Relaxed structures from a DFT study of benzaldehyde adsorbed on α-cristobalite SiO2(101) with 4.9 single silanols per nm²

They can include metastable forms and reference structures, such as a clean host or a free molecule. Learned potentials proposed many of the starting structures, and made any amorphous part.

A slab (C7H22O65Si32), relaxed in r2SCAN+rVV10 with the first 40 atoms held:
126
Lattice="12.8567 0 0 -2.0524 12.6918 0 0 0 29" pbc="T T F"
H 7.08 2.814 5
H 3.353 5.987 5
H -0.375 9.16 5
H 8.755 12.333 5
H 1.73 0.184 5.474
H 10.859 3.357 5.474
H 7.132 6.53 5.474
H 3.405 9.703 5.474
O 5.86 1.102 6.332
O 2.133 4.275 6.332
O 11.262 7.448 6.332
O 7.535 10.621 6.332
Si 6.589 2.542 6.355
Si 2.862 5.715 6.355
Si -0.866 8.888 6.355
Si 8.264 12.061 6.355
Si 2.254 0.294 6.843
O 9.267 0.518 6.773
Si 11.383 3.467 6.843
O 5.539 3.691 6.773
Si 7.656 6.64 6.843
O 1.812 6.864 6.773
Si 3.929 9.813 6.843
O 10.941 10.037 6.773
O 0 2.816 6.898
O 9.129 5.989 6.898
O 5.402 9.162 6.898
O 1.675 12.335 6.898
Si 5.232 0.017 7.345
O 2.383 1.84 7.29
Si 1.505 3.19 7.345
O 11.512 5.013 7.29
Si 10.634 6.363 7.345
O 7.785 8.186 7.29
Si 6.907 9.536 7.345
O 4.058 11.358 7.29
O 7.806 2.577 7.414
O 4.078 5.75 7.414
O 0.351 8.923 7.414
O 9.48 12.096 7.414
Si 1.644 8.063 7.849
Si 9.107 1.721 7.855
O 10.408 2.676 7.863
Si 5.376 4.892 7.856
O 6.68 5.847 7.863
O 2.954 9.012 7.866
Si 10.783 11.238 7.854
O -0.774 12.196 7.863
O 5.258 0.669 8.816
O 1.541 3.85 8.813
O 10.685 7.009 8.816
O 6.894 10.118 8.858
O 1.372 7.488 9.33
O 8.94 1.165 9.367
O 5.186 4.321 9.356
O 10.614 10.68 9.362
O 0.089 2.162 10.186
Si 0.861 3.587 10.243
O 9.174 5.374 10.206
Si 9.992 6.772 10.243
O 1.823 11.65 10.243
Si 4.605 0.405 10.26
Si 6.286 9.932 10.345
O 5.466 8.545 10.446
O 8.998 8.005 10.543
O 3.548 1.581 10.595
O -0.175 4.774 10.585
O 5.319 11.184 10.678
Si 1.91 7.649 10.847
Si 9.411 1.406 10.9
Si 5.647 4.527 10.897
O 3.367 6.977 10.941
Si -1.751 10.893 10.894
O 7.13 3.931 11.133
O -0.276 10.297 11.14
O 10.882 0.804 11.18
O 9.525 2.978 11.262
O 5.745 6.082 11.307
O 2.068 9.207 11.251
O -1.657 12.461 11.276
O 5.773 0.479 11.371
Si 12.441 1.158 11.361
O 2.016 3.595 11.375
Si 8.667 4.342 11.355
O 11.136 6.761 11.386
Si 4.841 7.422 11.443
O 7.484 9.947 11.438
Si 1.286 10.613 11.378
Si 3.33 2.72 11.729
Si -0.403 5.893 11.737
Si 8.819 9.08 11.743
O 4.61 3.698 11.828
O 0.872 6.881 11.829
O 10.065 10.104 11.846
Si 5.039 12.332 11.79
O 8.362 0.646 11.868
O -0.129 1.901 12.791
O 8.884 5.065 12.807
O 1.535 11.289 12.841
O 4.706 7.907 12.963
H 0.803 1.888 13.065
O 2.949 1.999 13.145
H 9.796 5.063 13.132
O -0.756 5.151 13.146
H 8.597 7.309 13.085
O 8.668 8.271 13.146
H 2.45 11.269 13.16
O 4.652 11.709 13.23
H 3.338 1.133 13.312
H -0.422 4.252 13.252
H 5.288 8.504 13.461
H 5.232 11.048 13.663
H 6.952 12.248 14.321
O 6.076 9.762 14.417
H 10.807 1.242 14.485
C 7.927 11.971 14.701
C 10.985 0.222 14.798
C 7.167 9.616 14.963
C 8.176 10.652 15.098
H 0.17 0.596 15.338
C 10.188 12.546 15.279
H 7.426 8.636 15.39
C 9.433 10.291 15.591
C 10.441 11.237 15.676
H 9.617 9.26 15.872
H -1.434 10.958 16.038

A slab (C7H22O65Si32), relaxed in r2SCAN+rVV10 with the first 40 atoms held:
126
Lattice="12.8567 0 0 -2.0524 12.6918 0 0 0 29" pbc="T T F"
H 7.08 2.814 5
H 3.353 5.987 5
H -0.375 9.16 5
H 8.755 12.333 5
H 1.73 0.184 5.474
H 10.859 3.357 5.474
H 7.132 6.53 5.474
H 3.405 9.703 5.474
O 5.86 1.102 6.332
O 2.133 4.275 6.332
O 11.262 7.448 6.332
O 7.535 10.621 6.332
Si 6.589 2.542 6.355
Si 2.862 5.715 6.355
Si -0.866 8.888 6.355
Si 8.264 12.061 6.355
Si 2.254 0.294 6.843
O 9.267 0.518 6.773
Si 11.383 3.467 6.843
O 5.539 3.691 6.773
Si 7.656 6.64 6.843
O 1.812 6.864 6.773
Si 3.929 9.813 6.843
O 10.941 10.037 6.773
O 0 2.816 6.898
O 9.129 5.989 6.898
O 5.402 9.162 6.898
O 1.675 12.335 6.898
Si 5.232 0.017 7.345
O 2.383 1.84 7.29
Si 1.505 3.19 7.345
O 11.512 5.013 7.29
Si 10.634 6.363 7.345
O 7.785 8.186 7.29
Si 6.907 9.536 7.345
O 4.058 11.358 7.29
O 7.806 2.577 7.414
O 4.078 5.75 7.414
O 0.351 8.923 7.414
O 9.48 12.096 7.414
Si 5.372 4.893 7.848
Si 1.653 8.067 7.849
Si 9.103 1.72 7.859
O 10.41 2.669 7.865
O 6.681 5.841 7.866
O 2.954 9.023 7.862
Si 10.778 11.236 7.854
O -0.775 12.192 7.864
O 5.271 0.658 8.823
O 1.502 3.8 8.843
O 10.685 6.988 8.831
O 6.958 10.175 8.82
O 5.112 4.335 9.341
O 1.476 7.501 9.348
O 8.892 1.184 9.373
O 10.581 10.656 9.35
Si 4.58 0.396 10.249
O 9.219 5.286 10.176
O 5.5 8.479 10.202
Si 6.279 9.9 10.248
O 1.714 11.688 10.191
O 0.059 2.163 10.318
Si 0.859 3.575 10.307
Si 10.013 6.701 10.267
O 3.577 1.61 10.589
O 8.979 7.904 10.588
O 5.252 11.105 10.56
O -0.13 4.794 10.667
Si 9.34 1.354 10.922
Si 5.633 4.516 10.86
Si 1.943 7.73 10.881
Si 11.04 10.851 10.892
O 7.104 3.877 10.985
O 10.811 0.738 11.149
O 3.415 7.118 11.139
O -0.333 10.266 11.134
O 2.069 9.301 11.249
Si 8.621 4.307 11.324
O 5.773 6.071 11.279
Si 1.211 10.661 11.347
O -1.732 12.413 11.284
O 5.725 0.369 11.393
Si 12.356 1.106 11.415
O 9.435 2.907 11.378
O 2.035 3.56 11.42
O 11.136 6.695 11.426
Si 4.967 7.468 11.359
O 7.428 9.903 11.386
Si 8.744 9.022 11.736
Si 4.996 12.195 11.73
O 8.298 0.523 11.85
Si 3.365 2.709 11.76
O 4.622 3.725 11.846
Si -0.343 5.924 11.823
O 0.882 6.981 11.824
O 10.006 10.03 11.831
O 8.726 5.133 12.72
O 5.214 8.194 12.805
O 1.443 11.385 12.798
O 12.497 1.721 12.914
H 6.126 8.155 13.129
O 8.395 8.271 13.14
H 4.911 10.456 13.133
H 2.353 11.336 13.123
O 4.654 11.388 13.107
H 3.234 0.994 13.179
H 0.51 2.037 13.185
O 3.128 1.954 13.183
H 8.667 7.344 13.194
O -0.388 5.312 13.304
H 9.259 4.709 13.432
H 11.761 4.731 13.624
H 7.633 3.775 14.332
O 10.307 3.859 14.387
H 5.479 2.613 14.659
C 7.617 2.763 14.715
C 10.117 2.723 14.815
C 6.409 2.116 14.908
C 8.818 2.104 15.014
H 10.988 2.1 15.073
C 6.392 0.82 15.419
C 8.788 0.798 15.519
H 5.444 0.316 15.568
C 7.577 0.162 15.729
H 9.722 0.291 15.736
H 5.499 11.841 16.11

A slab (C7H22O65Si32), relaxed in r2SCAN+rVV10 with the first 40 atoms held:
126
Lattice="12.8567 0 0 -2.0524 12.6918 0 0 0 29" pbc="T T F"
H 7.08 2.814 5
H 3.353 5.987 5
H -0.375 9.16 5
H 8.755 12.333 5
H 1.73 0.184 5.474
H 10.859 3.357 5.474
H 7.132 6.53 5.474
H 3.405 9.703 5.474
O 5.86 1.102 6.332
O 2.133 4.275 6.332
O 11.262 7.448 6.332
O 7.535 10.621 6.332
Si 6.589 2.542 6.355
Si 2.862 5.715 6.355
Si -0.866 8.888 6.355
Si 8.264 12.061 6.355
Si 2.254 0.294 6.843
O 9.267 0.518 6.773
Si 11.383 3.467 6.843
O 5.539 3.691 6.773
Si 7.656 6.64 6.843
O 1.812 6.864 6.773
Si 3.929 9.813 6.843
O 10.941 10.037 6.773
O 0 2.816 6.898
O 9.129 5.989 6.898
O 5.402 9.162 6.898
O 1.675 12.335 6.898
Si 5.232 0.017 7.345
O 2.383 1.84 7.29
Si 1.505 3.19 7.345
O 11.512 5.013 7.29
Si 10.634 6.363 7.345
O 7.785 8.186 7.29
Si 6.907 9.536 7.345
O 4.058 11.358 7.29
O 7.806 2.577 7.414
O 4.078 5.75 7.414
O 0.351 8.923 7.414
O 9.48 12.096 7.414
Si 9.109 1.722 7.846
Si 10.774 11.238 7.85
O 10.408 2.68 7.861
Si 5.377 4.889 7.851
O 6.678 5.847 7.864
Si 1.65 8.066 7.861
O 2.955 9.018 7.864
O -0.774 12.186 7.866
O 5.266 0.622 8.842
O 1.555 3.834 8.819
O 10.674 7.014 8.817
O 6.895 10.161 8.836
O 8.943 1.153 9.343
O 5.184 4.285 9.338
O 10.512 10.68 9.342
O 1.46 7.527 9.378
O 0.114 2.134 10.207
Si 0.877 3.562 10.248
O 9.152 5.374 10.187
Si 9.976 6.766 10.242
Si 4.605 0.367 10.291
O 5.43 8.557 10.315
Si 6.247 9.961 10.301
O 1.748 11.651 10.258
O 3.583 1.587 10.602
O -0.163 4.758 10.556
O 8.978 7.985 10.574
O 5.279 11.196 10.664
Si 9.416 1.409 10.869
Si 5.651 4.512 10.871
Si 1.898 7.697 10.932
Si 11.031 10.857 10.863
O -0.36 10.206 10.986
O 10.879 0.785 11.142
O 7.13 3.92 11.133
O 9.552 2.985 11.208
O 5.75 6.086 11.202
O 3.372 7.093 11.186
Si 8.672 4.33 11.336
O -1.676 12.414 11.277
Si 12.434 1.122 11.363
O 2.026 3.584 11.386
O 11.125 6.735 11.382
Si 4.926 7.46 11.399
O 1.981 9.247 11.393
O 7.43 9.943 11.404
Si 1.146 10.636 11.374
O 5.731 0.381 11.45
Si 3.348 2.714 11.74
Si -0.416 5.857 11.718
Si 8.745 9.077 11.748
O 8.341 0.695 11.817
O 4.608 3.726 11.831
O 0.847 6.858 11.844
Si 5.073 12.321 11.829
O 10.013 10.076 11.851
O -0.174 1.847 12.809
O 8.905 5.036 12.793
O 1.199 11.396 12.806
O 5.157 8.025 12.908
H 0.738 1.81 13.132
H -0.505 4.137 13.144
H 9.816 4.985 13.118
O -0.786 5.061 13.097
H 6.064 8.272 13.133
O 3 1.985 13.158
H 8.654 7.367 13.187
O 8.433 8.306 13.15
H 3.301 1.071 13.251
O 5.062 11.716 13.31
H 1.755 10.995 13.507
H 4.287 11.285 13.713
O 3.01 10.403 14.479
C 3.316 9.268 14.843
H 0.609 9.4 14.819
C 0.99 8.408 15.033
H 4.373 9.033 15.03
C 2.374 8.19 15.066
H 3.953 6.76 15.336
C 2.88 6.914 15.338
C 0.129 7.361 15.295
H -0.942 7.52 15.277
C 2.011 5.864 15.584
C 0.64 6.093 15.575
H 2.397 4.872 15.783
H -0.043 5.278 15.774

A slab (C7H22O65Si32), relaxed in r2SCAN+rVV10 with the first 40 atoms held:
126
Lattice="12.8567 0 0 -2.0524 12.6918 0 0 0 29" pbc="T T F"
H 7.08 2.814 5
H 3.353 5.987 5
H -0.375 9.16 5
H 8.755 12.333 5
H 1.73 0.184 5.474
H 10.859 3.357 5.474
H 7.132 6.53 5.474
H 3.405 9.703 5.474
O 5.86 1.102 6.332
O 2.133 4.275 6.332
O 11.262 7.448 6.332
O 7.535 10.621 6.332
Si 6.589 2.542 6.355
Si 2.862 5.715 6.355
Si -0.866 8.888 6.355
Si 8.264 12.061 6.355
Si 2.254 0.294 6.843
O 9.267 0.518 6.773
Si 11.383 3.467 6.843
O 5.539 3.691 6.773
Si 7.656 6.64 6.843
O 1.812 6.864 6.773
Si 3.929 9.813 6.843
O 10.941 10.037 6.773
O 0 2.816 6.898
O 9.129 5.989 6.898
O 5.402 9.162 6.898
O 1.675 12.335 6.898
Si 5.232 0.017 7.345
O 2.383 1.84 7.29
Si 1.505 3.19 7.345
O 11.512 5.013 7.29
Si 10.634 6.363 7.345
O 7.785 8.186 7.29
Si 6.907 9.536 7.345
O 4.058 11.358 7.29
O 7.806 2.577 7.414
O 4.078 5.75 7.414
O 0.351 8.923 7.414
O 9.48 12.096 7.414
Si 9.107 1.72 7.851
O 10.409 2.677 7.863
Si 5.377 4.89 7.852
O 6.68 5.845 7.864
Si 1.651 8.067 7.851
O 2.954 9.02 7.864
Si 10.775 11.238 7.851
O -0.774 12.188 7.865
O 5.265 0.627 8.839
O 1.545 3.824 8.826
O 10.675 6.994 8.828
O 6.91 10.185 8.823
O 5.175 4.303 9.344
O 10.537 10.673 9.345
O 8.927 1.157 9.351
O 1.455 7.507 9.356
O 0.116 2.118 10.221
O 9.193 5.32 10.209
O 5.474 8.5 10.214
O 1.729 11.664 10.248
Si 4.606 0.367 10.287
Si 0.882 3.544 10.263
Si 9.994 6.728 10.26
Si 6.253 9.924 10.273
O 3.596 1.589 10.613
O -0.154 4.738 10.598
O 8.982 7.934 10.599
O 5.241 11.118 10.66
Si 9.401 1.363 10.886
Si 5.656 4.513 10.877
Si 1.926 7.698 10.891
Si 11.042 10.841 10.873
O -0.345 10.201 11.028
O 10.875 0.754 11.126
O 7.129 3.899 11.11
O 3.398 7.088 11.131
O 5.773 6.079 11.239
O 9.525 2.93 11.276
O 2.018 9.25 11.334
O -1.677 12.398 11.292
O 5.745 0.36 11.431
Si 12.425 1.101 11.369
O 2.033 3.569 11.401
Si 8.669 4.294 11.354
O 11.142 6.706 11.403
Si 4.952 7.465 11.353
O 7.431 9.914 11.38
Si 1.173 10.633 11.372
Si -0.377 5.862 11.74
Si 8.743 9.052 11.748
O 8.346 0.597 11.825
Si 3.362 2.711 11.755
O 4.616 3.729 11.839
O 0.873 6.887 11.825
O 10.013 10.049 11.84
Si 5.054 12.25 11.817
O -0.204 1.823 12.818
O 8.86 5.016 12.81
O 5.157 8.143 12.809
O 1.307 11.359 12.814
H 6.062 8.291 13.112
H 0.694 1.755 13.172
O 3.035 1.988 13.18
H -0.425 4.193 13.224
H 9.744 4.949 13.192
O -0.634 5.135 13.178
H 8.648 7.38 13.229
O 8.412 8.312 13.161
H 3.363 1.086 13.29
O 4.99 11.636 13.302
H 1.826 10.889 13.51
H 4.364 10.947 13.555
H 1.383 8.535 14.091
H 1.624 6.24 14.244
C 2.388 8.752 14.5
O 2.819 9.902 14.47
C 2.584 6.329 14.74
H 2.926 4.21 14.849
C 3.109 7.599 15.002
C 3.31 5.197 15.077
C 4.347 7.732 15.643
C 4.545 5.336 15.702
H 4.739 8.725 15.828
H 5.117 4.453 15.958
C 5.055 6.601 15.999
H 6.015 6.693 16.491

A slab (C7H22O65Si32), relaxed in r2SCAN+rVV10 with the first 40 atoms held:
126
Lattice="12.8567 0 0 -2.0524 12.6918 0 0 0 29" pbc="T T F"
H 7.08 2.814 5
H 3.353 5.987 5
H -0.375 9.16 5
H 8.755 12.333 5
H 1.73 0.184 5.474
H 10.859 3.357 5.474
H 7.132 6.53 5.474
H 3.405 9.703 5.474
O 5.86 1.102 6.332
O 2.133 4.275 6.332
O 11.262 7.448 6.332
O 7.535 10.621 6.332
Si 6.589 2.542 6.355
Si 2.862 5.715 6.355
Si -0.866 8.888 6.355
Si 8.264 12.061 6.355
Si 2.254 0.294 6.843
O 9.267 0.518 6.773
Si 11.383 3.467 6.843
O 5.539 3.691 6.773
Si 7.656 6.64 6.843
O 1.812 6.864 6.773
Si 3.929 9.813 6.843
O 10.941 10.037 6.773
O 0 2.816 6.898
O 9.129 5.989 6.898
O 5.402 9.162 6.898
O 1.675 12.335 6.898
Si 5.232 0.017 7.345
O 2.383 1.84 7.29
Si 1.505 3.19 7.345
O 11.512 5.013 7.29
Si 10.634 6.363 7.345
O 7.785 8.186 7.29
Si 6.907 9.536 7.345
O 4.058 11.358 7.29
O 7.806 2.577 7.414
O 4.078 5.75 7.414
O 0.351 8.923 7.414
O 9.48 12.096 7.414
Si 9.105 1.72 7.855
O 10.408 2.674 7.865
Si 5.373 4.892 7.852
O 6.681 5.841 7.866
Si 1.652 8.066 7.852
O 2.955 9.021 7.864
Si 10.78 11.239 7.851
O -0.774 12.192 7.864
O 5.272 0.65 8.827
O 1.529 3.835 8.821
O 10.638 6.966 8.846
O 6.949 10.173 8.822
O 5.129 4.33 9.346
O 10.585 10.665 9.348
O 8.91 1.162 9.361
O 1.464 7.505 9.354
O 0.083 2.139 10.2
O 5.559 8.423 10.207
O 1.772 11.638 10.205
Si 4.604 0.365 10.262
Si 0.866 3.56 10.262
O 9.225 5.295 10.323
Si 10.024 6.706 10.316
Si 6.295 9.867 10.257
O 3.579 1.556 10.615
O -0.152 4.754 10.627
O 5.226 11.031 10.596
O 8.993 7.899 10.684
Si 9.382 1.321 10.903
Si 5.646 4.471 10.872
Si 1.958 7.692 10.886
Si 11.075 10.869 10.878
O 7.115 3.827 11
O 10.867 0.73 11.117
O 3.439 7.086 11.091
O -0.309 10.248 11.098
O 5.79 6.023 11.318
O 2.074 9.252 11.298
O -1.66 12.431 11.267
O 5.763 0.351 11.393
Si 12.414 1.119 11.352
O 9.454 2.862 11.381
O 2.036 3.554 11.377
Si 8.623 4.247 11.407
O 11.197 6.717 11.424
Si 4.987 7.424 11.356
O 7.452 9.912 11.382
Si 1.232 10.626 11.357
Si 5.024 12.163 11.735
O 8.353 0.461 11.818
Si 3.342 2.685 11.754
O 4.619 3.675 11.837
Si -0.324 5.873 11.795
O 0.925 6.9 11.833
Si 8.781 9.065 11.786
O 10.033 10.089 11.834
O -0.246 1.835 12.798
O 5.194 8.164 12.801
O 1.422 11.358 12.807
O 8.734 4.846 12.909
H 8.682 5.795 13.064
H 0.651 1.862 13.157
O 2.998 1.958 13.17
O -0.443 5.176 13.248
H 6.077 8.076 13.183
O 8.511 8.353 13.218
H 4.914 10.48 13.194
H 2.302 11.285 13.197
O 4.742 11.43 13.165
H 3.266 1.037 13.261
H 12.139 4.253 13.276
H 8.62 8.971 13.981
H 7.364 11.414 14.001
H 9.031 1.012 14.154
C 8.275 11.44 14.632
C 9.941 1.175 14.72
H 9.715 3.308 14.809
O 8.865 10.405 14.911
C 10.738 0.078 15.063
C 10.322 2.456 15.091
C 11.921 0.268 15.788
C 11.501 2.638 15.807
H 10.472 12.096 16.039
H 11.809 3.638 16.089
C 12.297 1.546 16.156
H 0.357 1.703 16.711

A slab (C7H22O65Si32), relaxed in r2SCAN+rVV10 with the first 40 atoms held:
126
Lattice="12.8567 0 0 -2.0524 12.6918 0 0 0 29" pbc="T T F"
H 7.08 2.814 5
H 3.353 5.987 5
H -0.375 9.16 5
H 8.755 12.333 5
H 1.73 0.184 5.474
H 10.859 3.357 5.474
H 7.132 6.53 5.474
H 3.405 9.703 5.474
O 5.86 1.102 6.332
O 2.133 4.275 6.332
O 11.262 7.448 6.332
O 7.535 10.621 6.332
Si 6.589 2.542 6.355
Si 2.862 5.715 6.355
Si -0.866 8.888 6.355
Si 8.264 12.061 6.355
Si 2.254 0.294 6.843
O 9.267 0.518 6.773
Si 11.383 3.467 6.843
O 5.539 3.691 6.773
Si 7.656 6.64 6.843
O 1.812 6.864 6.773
Si 3.929 9.813 6.843
O 10.941 10.037 6.773
O 0 2.816 6.898
O 9.129 5.989 6.898
O 5.402 9.162 6.898
O 1.675 12.335 6.898
Si 5.232 0.017 7.345
O 2.383 1.84 7.29
Si 1.505 3.19 7.345
O 11.512 5.013 7.29
Si 10.634 6.363 7.345
O 7.785 8.186 7.29
Si 6.907 9.536 7.345
O 4.058 11.358 7.29
O 7.806 2.577 7.414
O 4.078 5.75 7.414
O 0.351 8.923 7.414
O 9.48 12.096 7.414
Si 1.646 8.065 7.848
Si 9.108 1.72 7.851
O 10.409 2.676 7.863
Si 5.377 4.894 7.856
O 6.682 5.845 7.864
O 2.953 9.014 7.867
Si 10.777 11.238 7.85
O -0.773 12.189 7.865
O 5.26 0.604 8.849
O 1.551 3.827 8.824
O 10.662 6.997 8.829
O 6.935 10.181 8.824
O 8.928 1.153 9.349
O 1.395 7.49 9.335
O 10.559 10.665 9.344
O 5.187 4.348 9.368
O 5.516 8.448 10.146
O 0.175 2.061 10.194
O 9.244 5.272 10.21
Si 4.642 0.339 10.316
Si 0.898 3.508 10.258
Si 10.017 6.694 10.27
Si 6.279 9.88 10.267
O 1.789 11.621 10.319
O 3.624 1.553 10.649
O -0.178 4.659 10.611
O 8.981 7.867 10.658
O 5.26 11.062 10.665
Si 9.426 1.328 10.88
Si 5.666 4.521 10.907
Si 1.922 7.621 10.857
Si 11.082 10.815 10.868
O 3.406 6.994 10.954
O -0.308 10.17 11.019
O 10.912 0.735 11.086
O 7.145 3.917 11.12
O 9.52 2.887 11.305
Si 4.918 7.453 11.279
O 2.039 9.159 11.332
O -1.643 12.365 11.308
O 5.807 0.361 11.434
Si 12.461 1.07 11.352
O 2.054 3.547 11.389
Si 8.695 4.269 11.367
O 5.762 6.076 11.357
O 11.184 6.689 11.39
O 7.454 9.876 11.381
Si 1.218 10.551 11.397
Si -0.368 5.801 11.742
O 8.406 0.515 11.818
Si 3.376 2.693 11.768
O 0.921 6.772 11.805
Si 8.773 9.031 11.761
O 10.046 10.022 11.825
Si 5.082 12.2 11.816
O 4.633 3.708 11.851
O 5.054 8.343 12.614
O -0.187 1.809 12.795
O 8.898 5.004 12.814
O 1.351 11.234 12.865
H 0.708 1.75 13.159
O 3.022 2.002 13.2
H -0.44 4.155 13.246
H 9.789 4.946 13.183
O -0.682 5.088 13.175
O 8.5 8.36 13.229
H 8.653 7.409 13.291
O 4.856 11.576 13.28
H 3.446 1.16 13.396
H 1.745 10.707 13.572
H 5.364 10.806 13.587
H 3.188 6.37 13.948
C 5.157 8.18 14.021
H 5.578 7.187 14.226
H 6.899 8.977 14.158
C 2.877 7.278 14.457
O 6.006 9.184 14.489
C 3.785 8.32 14.63
H 0.871 6.584 14.763
C 1.571 7.396 14.914
C 3.383 9.48 15.288
H 4.088 10.284 15.445
C 1.164 8.562 15.552
C 2.073 9.598 15.744
H 0.145 8.66 15.907
H 1.767 10.5 16.262
